Relaxed structures from a DFT study of these cases:
- Cl in place of one Ru atom in the top plane of the Ru(10-10) surface
- Cl in place of one Ru atom 0.7 Å below the Ru(10-10) surface
- Cl in place of one Ru atom 3.0 Å below the Ru(10-10) surface
- Cl in place of one Ru atom 4.6 Å below the Ru(10-10) surface

They can include metastable forms, forms that only their symmetry keeps from distorting, and reference structures, such as a clean host or a free molecule. Many lattices were held, and may come from another functional. Learned potentials proposed many of the starting structures, and made any amorphous part.

A slab (1 Cl and 59 Ru atoms), relaxed in rev-vdW-DF2 with the first 18 atoms held:
60
Lattice="8.127 0 0 0 8.5463 0 0 0 23.7" pbc="T T F"
Ru 1.355 1.068 5.5
Ru 4.064 1.068 5.5
Ru 6.772 1.068 5.5
Ru 1.355 5.341 5.5
Ru 4.064 5.341 5.5
Ru 6.772 5.341 5.5
Ru 0 3.205 6.282
Ru 2.709 3.205 6.282
Ru 5.418 3.205 6.282
Ru 0 7.478 6.282
Ru 2.709 7.478 6.282
Ru 5.418 7.478 6.282
Ru 0 1.068 7.846
Ru 2.709 1.068 7.846
Ru 5.418 1.068 7.846
Ru 0 5.341 7.846
Ru 2.709 5.341 7.846
Ru 5.418 5.341 7.846
Ru 1.354 3.205 8.596
Ru 4.063 3.203 8.597
Ru 6.774 3.204 8.595
Ru 1.355 7.477 8.598
Ru 4.062 7.478 8.598
Ru 6.775 7.479 8.594
Ru 1.356 1.062 10.181
Ru 4.064 1.071 10.18
Ru 6.775 1.072 10.178
Ru 1.356 5.345 10.183
Ru 4.067 5.337 10.177
Ru 6.775 5.336 10.176
Ru 2.709 3.201 10.952
Ru 5.42 3.202 10.952
Ru 8.125 3.202 10.957
Ru 2.725 7.481 10.957
Ru 5.423 7.481 10.955
Ru 8.118 7.482 10.967
Ru 2.717 1.063 12.543
Ru 8.116 1.063 12.55
Ru 2.719 5.338 12.53
Ru 5.42 5.346 12.534
Ru -0.001 5.35 12.537
Ru 5.426 1.067 12.554
Ru 1.354 3.208 13.286
Ru 4.066 3.211 13.308
Ru 6.776 3.199 13.333
Ru 1.359 7.476 13.3
Ru 4.088 7.476 13.302
Ru 6.768 7.472 13.296
Ru 4.069 1.078 14.825
Ru 1.35 5.31 14.846
Ru 6.738 5.331 14.821
Ru 4.086 5.35 14.831
Ru 6.705 1.046 14.868
Ru 1.35 1.105 14.852
Ru 5.405 3.249 15.54
Ru 2.67 7.454 15.493
Ru 0.018 3.204 15.552
Ru 2.711 3.194 15.555
Ru 0.102 7.427 15.585
Cl 6.645 8.423 16.996

A slab (1 Cl and 59 Ru atoms), relaxed in rev-vdW-DF2 with the first 18 atoms held:
60
Lattice="8.127 0 0 0 8.5463 0 0 0 23.7" pbc="T T F"
Ru 1.355 1.068 5.5
Ru 4.064 1.068 5.5
Ru 6.772 1.068 5.5
Ru 1.355 5.341 5.5
Ru 4.064 5.341 5.5
Ru 6.772 5.341 5.5
Ru 0 3.205 6.282
Ru 2.709 3.205 6.282
Ru 5.418 3.205 6.282
Ru 0 7.478 6.282
Ru 2.709 7.478 6.282
Ru 5.418 7.478 6.282
Ru 0 1.068 7.846
Ru 2.709 1.068 7.846
Ru 5.418 1.068 7.846
Ru 0 5.341 7.846
Ru 2.709 5.341 7.846
Ru 5.418 5.341 7.846
Ru 1.354 3.205 8.601
Ru 4.063 3.205 8.6
Ru 6.773 3.205 8.597
Ru 1.355 7.478 8.6
Ru 4.059 7.478 8.595
Ru 6.776 7.478 8.595
Ru 1.353 1.061 10.185
Ru 4.064 1.071 10.177
Ru 6.773 1.072 10.179
Ru 1.353 5.347 10.185
Ru 4.064 5.337 10.177
Ru 6.773 5.337 10.179
Ru 2.708 3.204 10.948
Ru 5.417 7.478 10.95
Ru 5.417 3.204 10.958
Ru 8.125 3.204 10.962
Ru 2.724 7.477 10.967
Ru 8.114 7.477 10.968
Ru 2.713 1.065 12.543
Ru 5.417 1.077 12.538
Ru 8.115 1.077 12.545
Ru 2.713 5.342 12.543
Ru 5.417 5.331 12.538
Ru 8.116 5.331 12.544
Ru 1.365 3.203 13.285
Ru 4.057 3.204 13.318
Ru 1.353 7.477 13.309
Ru 4.087 7.477 13.299
Ru 6.748 7.477 13.284
Ru 6.768 3.204 13.351
Ru 6.723 1.022 14.824
Ru 4.091 1.073 14.833
Ru 4.091 5.335 14.833
Ru 6.724 5.385 14.823
Ru 1.343 1.126 14.852
Ru 1.343 5.28 14.852
Ru 0.038 7.476 15.481
Ru 2.673 7.476 15.493
Ru 2.711 3.204 15.571
Ru 5.411 3.204 15.6
Ru 8.119 3.203 15.63
Cl 6.787 3.211 17.574

A slab (1 Cl and 59 Ru atoms), relaxed in rev-vdW-DF2 with the first 18 atoms held:
60
Lattice="8.127 0 0 0 8.5463 0 0 0 23.7" pbc="T T F"
Ru 1.355 1.068 5.5
Ru 4.064 1.068 5.5
Ru 6.772 1.068 5.5
Ru 1.355 5.341 5.5
Ru 4.064 5.341 5.5
Ru 6.772 5.341 5.5
Ru 0 3.205 6.282
Ru 2.709 3.205 6.282
Ru 5.418 3.205 6.282
Ru 0 7.478 6.282
Ru 2.709 7.478 6.282
Ru 5.418 7.478 6.282
Ru 0 1.068 7.846
Ru 2.709 1.068 7.846
Ru 5.418 1.068 7.846
Ru 0 5.341 7.846
Ru 2.709 5.341 7.846
Ru 5.418 5.341 7.846
Ru 1.354 3.205 8.592
Ru 4.065 3.203 8.6
Ru 6.771 3.203 8.6
Ru 1.354 7.48 8.591
Ru 4.064 7.48 8.599
Ru 6.772 7.48 8.599
Ru 1.354 1.068 10.176
Ru 4.052 1.069 10.198
Ru 6.784 1.069 10.198
Ru 1.354 5.342 10.176
Ru 4.061 5.341 10.184
Ru 6.775 5.341 10.184
Ru 5.418 3.206 10.947
Ru 0.004 7.476 10.95
Ru 2.705 7.477 10.95
Ru 5.418 7.474 10.947
Ru 0.005 3.205 10.95
Ru 2.704 3.206 10.95
Ru 2.71 1.069 12.533
Ru 5.418 1.069 12.543
Ru 8.126 1.069 12.533
Ru 5.418 5.338 12.536
Ru 0.014 5.342 12.551
Ru 2.695 5.343 12.551
Ru 1.354 3.176 13.324
Ru 4.051 3.22 13.302
Ru 6.785 3.221 13.302
Ru 1.354 7.518 13.34
Ru 4.054 7.459 13.291
Ru 6.781 7.459 13.291
Ru 4.104 1.063 14.816
Ru 6.732 1.063 14.815
Ru 1.354 5.331 14.831
Ru 4.045 5.349 14.875
Ru 6.79 5.349 14.875
Ru 2.713 3.194 15.528
Ru 5.418 3.207 15.542
Ru 8.123 3.194 15.528
Ru 2.733 7.487 15.51
Ru 5.418 7.475 15.547
Ru 8.102 7.486 15.51
Cl 1.354 1.573 16.725

A slab (1 Cl and 59 Ru atoms), relaxed in rev-vdW-DF2 with the first 18 atoms held:
60
Lattice="8.127 0 0 0 8.5463 0 0 0 23.7" pbc="T T F"
Ru 1.355 1.068 5.5
Ru 4.064 1.068 5.5
Ru 6.772 1.068 5.5
Ru 1.355 5.341 5.5
Ru 4.064 5.341 5.5
Ru 6.772 5.341 5.5
Ru 0 3.205 6.282
Ru 2.709 3.205 6.282
Ru 5.418 3.205 6.282
Ru 0 7.478 6.282
Ru 2.709 7.478 6.282
Ru 5.418 7.478 6.282
Ru 0 1.068 7.846
Ru 2.709 1.068 7.846
Ru 5.418 1.068 7.846
Ru 0 5.341 7.846
Ru 2.709 5.341 7.846
Ru 5.418 5.341 7.846
Ru 1.355 3.204 8.592
Ru 4.064 3.202 8.6
Ru 6.771 3.204 8.599
Ru 1.355 7.479 8.592
Ru 4.064 7.481 8.6
Ru 6.771 7.479 8.599
Ru 1.357 1.068 10.176
Ru 4.054 1.068 10.202
Ru 6.785 1.068 10.192
Ru 1.353 5.341 10.176
Ru 4.061 5.341 10.184
Ru 6.775 5.341 10.185
Ru 0.005 3.204 10.948
Ru 2.703 3.207 10.949
Ru 5.417 3.208 10.949
Ru 0.005 7.478 10.948
Ru 2.703 7.475 10.949
Ru 5.417 7.474 10.949
Ru -0.001 1.067 12.533
Ru 2.712 1.067 12.527
Ru 5.414 1.067 12.543
Ru 0.012 5.341 12.549
Ru 5.413 5.34 12.54
Ru 2.692 5.34 12.554
Ru 1.347 3.173 13.335
Ru 4.051 3.223 13.296
Ru 6.782 3.221 13.294
Ru 1.348 7.508 13.335
Ru 4.051 7.458 13.295
Ru 6.782 7.46 13.294
Ru 4.146 1.067 14.803
Ru 6.758 1.067 14.82
Ru 1.37 5.34 14.843
Ru 4.037 5.34 14.875
Ru 6.789 5.34 14.877
Ru 2.7 3.15 15.517
Ru 5.419 3.209 15.541
Ru 8.1 3.209 15.516
Ru 2.7 7.53 15.517
Ru 5.419 7.471 15.541
Ru 8.1 7.472 15.516
Cl 1.845 1.066 16.58

A slab (1 Cl and 59 Ru atoms), relaxed in rev-vdW-DF2 with the first 18 atoms held:
60
Lattice="8.127 0 0 0 8.5463 0 0 0 23.7" pbc="T T F"
Ru 1.355 1.068 5.5
Ru 4.064 1.068 5.5
Ru 6.772 1.068 5.5
Ru 1.355 5.341 5.5
Ru 4.064 5.341 5.5
Ru 6.772 5.341 5.5
Ru 0 3.205 6.282
Ru 2.709 3.205 6.282
Ru 5.418 3.205 6.282
Ru 0 7.478 6.282
Ru 2.709 7.478 6.282
Ru 5.418 7.478 6.282
Ru 0 1.068 7.846
Ru 2.709 1.068 7.846
Ru 5.418 1.068 7.846
Ru 0 5.341 7.846
Ru 2.709 5.341 7.846
Ru 5.418 5.341 7.846
Ru 1.362 3.209 8.593
Ru 4.063 3.213 8.608
Ru 6.764 3.209 8.594
Ru 1.362 7.474 8.593
Ru 4.063 7.47 8.608
Ru 6.764 7.474 8.594
Ru 1.416 1.068 10.129
Ru 6.71 1.068 10.132
Ru 4.063 1.068 10.196
Ru 1.362 5.341 10.189
Ru 4.063 5.341 10.2
Ru 6.764 5.341 10.19
Ru 0 3.242 10.95
Ru 0 7.441 10.95
Ru 2.71 3.212 10.988
Ru 5.416 3.212 10.987
Ru 2.71 7.471 10.988
Ru 5.416 7.471 10.987
Cl 0.009 1.067 12.031
Ru 2.756 1.068 12.59
Ru 5.365 1.068 12.589
Ru 2.703 5.341 12.56
Ru 5.421 5.341 12.56
Ru 8.125 5.341 12.57
Ru 4.062 3.218 13.347
Ru 4.062 7.465 13.347
Ru 1.361 3.234 13.362
Ru 6.761 3.233 13.361
Ru 1.361 7.449 13.362
Ru 6.761 7.45 13.361
Ru 1.35 1.068 14.939
Ru 4.061 1.068 14.891
Ru 6.775 1.068 14.934
Ru 1.364 5.341 14.884
Ru 4.062 5.341 14.901
Ru 6.759 5.341 14.883
Ru 2.701 3.197 15.593
Ru 5.422 3.196 15.593
Ru 8.124 3.22 15.562
Ru 2.701 7.485 15.593
Ru 5.422 7.487 15.593
Ru 8.124 7.463 15.562

A slab (1 Cl and 59 Ru atoms), relaxed in rev-vdW-DF2 with the first 18 atoms held:
60
Lattice="8.127 0 0 0 8.5463 0 0 0 23.7" pbc="T T F"
Ru 1.355 1.068 5.5
Ru 4.064 1.068 5.5
Ru 6.772 1.068 5.5
Ru 1.355 5.341 5.5
Ru 4.064 5.341 5.5
Ru 6.772 5.341 5.5
Ru 0 3.205 6.282
Ru 2.709 3.205 6.282
Ru 5.418 3.205 6.282
Ru 0 7.478 6.282
Ru 2.709 7.478 6.282
Ru 5.418 7.478 6.282
Ru 0 1.068 7.846
Ru 2.709 1.068 7.846
Ru 5.418 1.068 7.846
Ru 0 5.341 7.846
Ru 2.709 5.341 7.846
Ru 5.418 5.341 7.846
Ru 1.356 3.203 8.593
Ru 4.063 3.211 8.596
Ru 6.771 3.203 8.593
Ru 1.355 7.478 8.59
Ru 4.063 7.472 8.595
Ru 6.772 7.478 8.59
Ru 1.365 1.062 10.163
Ru 4.063 1.069 10.174
Ru 6.762 1.062 10.163
Ru 1.356 5.343 10.183
Ru 4.063 5.345 10.178
Ru 6.77 5.343 10.183
Ru -0.001 3.236 10.929
Ru 2.703 3.207 10.952
Ru 5.423 3.207 10.952
Ru 0 7.461 10.953
Ru 2.7 7.481 10.954
Ru 5.426 7.482 10.954
Ru 2.783 1.06 12.527
Ru 5.343 1.061 12.527
Ru 2.712 5.344 12.538
Ru 5.414 5.344 12.538
Ru 8.126 5.352 12.532
Cl 0.003 1.294 13.024
Ru 1.38 3.233 13.323
Ru 4.063 3.213 13.313
Ru 6.746 3.233 13.322
Ru 1.361 7.44 13.306
Ru 6.764 7.44 13.306
Ru 4.063 7.464 13.319
Ru 4.063 1.063 14.888
Ru 1.362 5.343 14.871
Ru 4.062 5.337 14.872
Ru 6.762 5.343 14.871
Ru 1.417 1.058 14.963
Ru 6.708 1.058 14.961
Ru 8.126 7.48 15.532
Ru 2.717 3.22 15.572
Ru 5.408 3.22 15.572
Ru 8.125 3.224 15.558
Ru 2.704 7.462 15.569
Ru 5.42 7.461 15.569

A slab (1 Cl and 59 Ru atoms), relaxed in rev-vdW-DF2 with the first 18 atoms held:
60
Lattice="8.127 0 0 0 8.5463 0 0 0 23.7" pbc="T T F"
Ru 1.355 1.068 5.5
Ru 4.064 1.068 5.5
Ru 6.772 1.068 5.5
Ru 1.355 5.341 5.5
Ru 4.064 5.341 5.5
Ru 6.772 5.341 5.5
Ru 0 3.205 6.282
Ru 2.709 3.205 6.282
Ru 5.418 3.205 6.282
Ru 0 7.478 6.282
Ru 2.709 7.478 6.282
Ru 5.418 7.478 6.282
Ru 0 1.068 7.846
Ru 2.709 1.068 7.846
Ru 5.418 1.068 7.846
Ru 0 5.341 7.846
Ru 2.709 5.341 7.846
Ru 5.418 5.341 7.846
Ru 1.374 7.46 8.541
Ru 6.752 7.46 8.541
Ru 1.356 3.206 8.597
Ru 4.063 3.211 8.601
Ru 6.771 3.206 8.597
Ru 4.063 7.471 8.611
Ru 1.408 1.098 10.156
Ru 4.064 1.071 10.198
Ru 6.719 1.098 10.156
Ru 1.352 5.314 10.188
Ru 4.063 5.321 10.191
Ru 6.775 5.314 10.188
Ru 0 3.237 10.974
Ru 2.707 3.21 10.978
Ru 5.42 3.21 10.978
Ru 2.776 7.456 10.961
Ru 5.35 7.456 10.961
Cl 0.002 7.999 10.978
Ru 0 1.097 12.639
Ru 2.702 1.072 12.564
Ru 5.425 1.073 12.563
Ru 0 5.313 12.572
Ru 2.696 5.344 12.559
Ru 5.43 5.344 12.558
Ru 1.359 3.207 13.342
Ru 4.063 3.209 13.33
Ru 6.767 3.206 13.342
Ru 4.064 7.477 13.33
Ru 1.387 7.456 13.395
Ru 6.739 7.456 13.394
Ru 1.362 1.075 14.901
Ru 4.064 1.081 14.897
Ru 6.766 1.075 14.901
Ru 1.355 5.323 14.904
Ru 4.064 5.324 14.887
Ru 6.773 5.323 14.904
Ru 0 3.205 15.59
Ru 2.714 3.205 15.589
Ru 5.413 3.205 15.589
Ru 0 7.478 15.59
Ru 2.708 7.473 15.56
Ru 5.419 7.473 15.56

A slab (1 Cl and 59 Ru atoms), relaxed in rev-vdW-DF2 with the first 18 atoms held:
60
Lattice="8.127 0 0 0 8.5463 0 0 0 23.7" pbc="T T F"
Ru 1.355 1.068 5.5
Ru 4.064 1.068 5.5
Ru 6.772 1.068 5.5
Ru 1.355 5.341 5.5
Ru 4.064 5.341 5.5
Ru 6.772 5.341 5.5
Ru 0 3.205 6.282
Ru 2.709 3.205 6.282
Ru 5.418 3.205 6.282
Ru 0 7.478 6.282
Ru 2.709 7.478 6.282
Ru 5.418 7.478 6.282
Ru 0 1.068 7.846
Ru 2.709 1.068 7.846
Ru 5.418 1.068 7.846
Ru 0 5.341 7.846
Ru 2.709 5.341 7.846
Ru 5.418 5.341 7.846
Ru 1.373 7.478 8.514
Ru 1.361 3.205 8.595
Ru 4.066 3.205 8.599
Ru 6.779 3.205 8.586
Ru 4.077 7.478 8.606
Ru 6.751 7.478 8.56
Ru 1.369 1.111 10.182
Ru 4.081 1.076 10.19
Ru 6.762 1.115 10.184
Ru 1.369 5.3 10.183
Ru 4.081 5.333 10.19
Ru 6.763 5.295 10.184
Cl 0.487 7.482 10.818
Ru 2.72 3.205 10.975
Ru 5.426 3.205 10.972
Ru 8.121 3.205 10.975
Ru 2.828 7.478 10.967
Ru 5.418 7.478 10.963
Ru 2.698 1.077 12.563
Ru 5.433 1.07 12.551
Ru 8.112 1.11 12.588
Ru 2.699 5.333 12.563
Ru 5.433 5.341 12.551
Ru 8.112 5.3 12.588
Ru 1.366 3.205 13.334
Ru 4.066 3.205 13.33
Ru 6.764 3.205 13.342
Ru 4.082 7.478 13.323
Ru 1.358 7.478 13.372
Ru 6.743 7.478 13.355
Ru 1.362 1.079 14.893
Ru 4.071 1.079 14.885
Ru 6.777 1.077 14.895
Ru 1.362 5.331 14.893
Ru 4.071 5.332 14.885
Ru 6.778 5.334 14.895
Ru 2.703 7.478 15.544
Ru 5.429 7.479 15.544
Ru 0.008 3.205 15.58
Ru 2.721 3.205 15.582
Ru 5.418 3.206 15.585
Ru 0.002 7.478 15.571
